Relaxed structures: Fm-3m ZrN(100) on Pmmn CuTe(001)

5 cells of ZrN(100) on 4 of CuTe(001), with [011] along [100]; the film is strained by −1.4% and −1.6% in the plane and +0.7% along its normal. The learned potential PET-MAD placed the film on the substrate, for up to three pairs of terminations. DFT then relaxed up to 6 Å on each side of the interface, with the rest of the substrate held and the rest of the film rigid, and the same atoms of each slab alone.

The interface (16 Cu, 30 N, 16 Te and 30 Zr atoms), relaxed in r2SCAN+rVV10:
92
Lattice="3.1949 0 0 0 15.9377 0 0 0 38.4" pbc="T T F"
Te 1.595 3.972 6.55
Te 1.595 7.956 6.55
Te 1.595 11.94 6.55
Te 1.595 15.925 6.55
Cu 1.599 1.978 8.214
Cu 1.599 5.963 8.214
Cu 1.599 9.947 8.214
Cu 1.599 13.932 8.214
Cu 0.006 3.976 8.732
Cu 0.006 7.96 8.732
Cu 0.006 11.945 8.732
Cu 0.006 15.929 8.732
Te 3.192 1.985 10.386
Te 3.192 5.969 10.386
Te 3.192 9.953 10.386
Te 3.192 13.938 10.386
Te 1.581 3.977 13.472
Te 1.58 7.987 13.468
Te 1.579 11.992 13.581
Te 1.579 15.915 13.584
Cu 1.58 2.017 15.129
Cu 1.581 5.984 15.056
Cu 1.579 9.95 15.12
Cu 1.579 13.953 15.254
Cu 3.177 3.994 15.614
Cu 3.177 7.974 15.61
Cu 3.176 0.009 15.703
Cu 3.176 11.962 15.702
Te 3.177 5.986 17.277
Te 3.176 9.935 17.341
Te 3.177 2.034 17.353
Te 3.175 13.954 17.491
Zr 3.178 2.827 20.313
N 1.58 4.418 20.328
Zr 3.178 6.023 20.298
N 1.58 7.627 20.326
Zr 3.178 9.22 20.311
Zr 3.178 12.401 20.3
Zr 3.178 15.584 20.295
N 1.58 1.221 20.367
N 1.58 10.826 20.362
N 1.58 13.994 20.412
N 3.178 2.837 22.539
N 3.178 6.024 22.54
N 3.178 9.21 22.54
N 3.178 12.399 22.525
N 3.178 15.586 22.522
Zr 1.58 1.239 22.634
Zr 1.58 4.43 22.626
Zr 1.58 7.617 22.625
Zr 1.58 10.807 22.634
Zr 1.58 13.993 22.637
N 1.58 1.242 24.905
Zr 3.178 2.836 24.905
N 1.58 4.43 24.905
Zr 3.178 6.024 24.905
N 1.58 7.618 24.905
Zr 3.178 9.211 24.905
N 1.58 10.805 24.905
Zr 3.178 12.399 24.905
N 1.58 13.993 24.905
Zr 3.178 15.586 24.905
Zr 1.58 1.242 27.211
N 3.178 2.836 27.211
Zr 1.58 4.43 27.211
N 3.178 6.024 27.211
Zr 1.58 7.618 27.211
N 3.178 9.211 27.211
Zr 1.58 10.805 27.211
N 3.178 12.399 27.211
Zr 1.58 13.993 27.211
N 3.178 15.586 27.211
N 1.583 1.242 29.531
Zr 3.178 2.835 29.498
N 1.583 4.429 29.531
Zr 3.178 6.023 29.498
N 1.583 7.617 29.531
Zr 3.178 9.21 29.498
N 1.583 10.804 29.531
Zr 3.178 12.398 29.498
N 1.583 13.992 29.531
Zr 3.178 15.585 29.498
Zr 1.582 1.243 31.695
Zr 1.582 4.431 31.695
Zr 1.582 7.618 31.695
Zr 1.582 10.806 31.695
Zr 1.582 13.993 31.695
N 3.182 2.838 31.911
N 3.182 6.025 31.911
N 3.182 9.213 31.911
N 3.182 12.4 31.911
N 3.182 15.588 31.911

The strained slab of Fm-3m ZrN(100) alone (30 N and 30 Zr atoms), relaxed in r2SCAN+rVV10:
60
Lattice="3.1949 0 0 0 15.9377 0 0 0 25.6" pbc="T T F"
N 1.581 1.243 6.984
N 1.581 4.431 6.984
N 1.581 7.618 6.984
N 1.581 10.806 6.984
N 1.581 13.993 6.984
Zr 3.178 2.837 7.164
Zr 3.178 6.025 7.164
Zr 3.178 9.212 7.164
Zr 3.178 12.4 7.164
Zr 3.178 15.587 7.164
N 3.178 2.837 9.341
N 3.178 6.025 9.341
N 3.178 9.212 9.341
N 3.178 12.4 9.341
N 3.178 15.587 9.341
Zr 1.58 1.243 9.368
Zr 1.58 4.431 9.368
Zr 1.58 7.618 9.368
Zr 1.58 10.806 9.368
Zr 1.58 13.993 9.367
N 1.58 1.243 11.647
Zr 3.178 2.837 11.647
N 1.58 4.431 11.647
Zr 3.178 6.024 11.647
N 1.58 7.618 11.647
Zr 3.178 9.212 11.647
N 1.58 10.806 11.647
Zr 3.178 12.399 11.647
N 1.58 13.993 11.647
Zr 3.178 15.587 11.647
Zr 1.58 1.243 13.953
N 3.178 2.837 13.953
Zr 1.58 4.431 13.953
N 3.178 6.024 13.953
Zr 1.58 7.618 13.953
N 3.178 9.212 13.953
Zr 1.58 10.806 13.953
N 3.178 12.399 13.953
Zr 1.58 13.993 13.953
N 3.178 15.587 13.953
Zr 3.177 2.836 16.24
Zr 3.177 6.023 16.24
Zr 3.177 9.211 16.24
Zr 3.177 12.399 16.24
Zr 3.177 15.586 16.24
N 1.582 1.242 16.273
N 1.582 4.43 16.273
N 1.582 7.618 16.273
N 1.582 10.805 16.273
N 1.582 13.993 16.273
Zr 1.582 1.244 18.437
Zr 1.582 4.431 18.437
Zr 1.582 7.619 18.437
Zr 1.582 10.807 18.437
Zr 1.582 13.994 18.437
N 3.182 2.838 18.653
N 3.182 6.026 18.653
N 3.182 9.214 18.653
N 3.182 12.401 18.653
N 3.182 15.589 18.653
